Relaxed structures from a DFT study of CCHCCHC adsorbed on Co(0001)

They can include metastable forms and reference structures, such as a clean host or a free molecule. Learned potentials proposed many of the starting structures, and made any amorphous part.

A slab (C5Co64H2, net moment 100.4 μB), relaxed in rev-vdW-DF2 with the first 32 atoms held:
71
Lattice="9.913 0 0 -4.9565 8.5849 0 0 0 22.5" pbc="T T F"
Co 0 1.431 6
Co 2.478 1.431 6
Co 4.957 1.431 6
Co 7.435 1.431 6
Co -1.239 3.577 6
Co 1.239 3.577 6
Co 3.717 3.577 6
Co 6.196 3.577 6
Co -2.478 5.723 6
Co 0 5.723 6
Co 2.478 5.723 6
Co 4.957 5.723 6
Co -3.717 7.87 6
Co -1.239 7.87 6
Co 1.239 7.87 6
Co 3.717 7.87 6
Co 1.239 0.715 8.001
Co 3.717 0.715 8.001
Co 6.196 0.715 8.001
Co 8.674 0.715 8.001
Co 0 2.862 8.001
Co 2.478 2.862 8.001
Co 4.957 2.862 8.001
Co 7.435 2.862 8.001
Co -1.239 5.008 8.001
Co 1.239 5.008 8.001
Co 3.717 5.008 8.001
Co 6.196 5.008 8.001
Co -2.478 7.154 8.001
Co 0 7.154 8.001
Co 2.478 7.154 8.001
Co 4.957 7.154 8.001
Co -0.012 1.431 10.006
Co 2.485 1.427 10.04
Co 4.952 1.43 10.035
Co 7.428 1.427 10.032
Co -1.245 3.58 10.025
Co 1.233 3.587 10.006
Co 3.723 3.58 10.037
Co 6.198 3.588 10.029
Co -2.487 5.716 10.029
Co 0 5.731 10.032
Co -3.717 7.863 10.037
Co -1.241 7.874 10.035
Co 1.25 7.863 10.034
Co 2.495 5.713 10.053
Co 4.959 5.722 10.057
Co 3.735 7.86 10.054
Co -0.036 2.883 11.936
Co 3.76 0.691 12.032
Co 6.196 0.7 11.972
Co 8.649 0.721 11.964
Co 1.193 0.771 11.969
Co 5.019 2.829 12.01
Co 2.407 2.874 11.969
Co 7.436 2.859 11.968
Co -1.236 5.009 11.968
Co 1.222 5.027 11.964
Co 6.222 4.993 11.987
Co -2.419 7.116 12.01
Co 2.512 7.135 11.982
Co 0.013 7.162 11.972
Co 3.735 5.017 12.108
Co 4.957 7.135 12.108
C 3.739 3.486 13.193
C -3.627 7.897 13.193
C 2.673 1.319 13.514
C 1.608 0.458 13.991
C 2.886 2.671 13.991
H 0.978 0.75 14.844
H 2.318 3.071 14.844

A slab (C5Co64H2, net moment 100.7 μB), relaxed in rev-vdW-DF2 with the first 32 atoms held:
71
Lattice="9.913 0 0 -4.9565 8.5849 0 0 0 22.5" pbc="T T F"
Co 0 1.431 6
Co 2.478 1.431 6
Co 4.957 1.431 6
Co 7.435 1.431 6
Co -1.239 3.577 6
Co 1.239 3.577 6
Co 3.717 3.577 6
Co 6.196 3.577 6
Co -2.478 5.723 6
Co 0 5.723 6
Co 2.478 5.723 6
Co 4.957 5.723 6
Co -3.717 7.87 6
Co -1.239 7.87 6
Co 1.239 7.87 6
Co 3.717 7.87 6
Co 1.239 0.715 8.001
Co 3.717 0.715 8.001
Co 6.196 0.715 8.001
Co 8.674 0.715 8.001
Co 0 2.862 8.001
Co 2.478 2.862 8.001
Co 4.957 2.862 8.001
Co 7.435 2.862 8.001
Co -1.239 5.008 8.001
Co 1.239 5.008 8.001
Co 3.717 5.008 8.001
Co 6.196 5.008 8.001
Co -2.478 7.154 8.001
Co 0 7.154 8.001
Co 2.478 7.154 8.001
Co 4.957 7.154 8.001
Co 2.483 1.42 10.038
Co 7.44 1.427 10
Co -1.232 3.575 10.024
Co 1.25 3.574 10.038
Co 3.713 3.575 10.038
Co 6.196 3.575 10.024
Co -2.473 5.722 10.02
Co 0.016 5.711 10.005
Co 2.484 5.72 10.004
Co 4.951 5.71 10.003
Co -3.715 7.878 10.043
Co -1.232 7.879 10.045
Co 1.246 7.859 10.05
Co 3.719 7.86 10.047
Co 0.02 1.429 10.05
Co 4.945 1.429 10.052
Co 7.437 2.916 11.945
Co 6.212 0.809 11.985
Co 8.665 0.801 11.987
Co 2.479 2.835 11.977
Co 0.02 2.902 11.974
Co 4.939 2.904 11.975
Co -1.228 5.021 11.957
Co 1.254 5.041 11.957
Co 3.712 5.04 11.959
Co 6.193 5.02 11.959
Co -2.477 7.141 11.97
Co -0.038 7.13 12.02
Co 2.483 7.148 12.038
Co 4.994 7.131 12.015
Co 1.246 0.692 12.114
Co 3.719 0.692 12.12
C 0.085 8.522 13.242
C 4.898 8.524 13.242
C 2.493 8.36 13.549
C 6.177 0.278 14.021
C 8.72 0.282 14.022
H 6.119 0.974 14.871
H 8.777 0.989 14.863
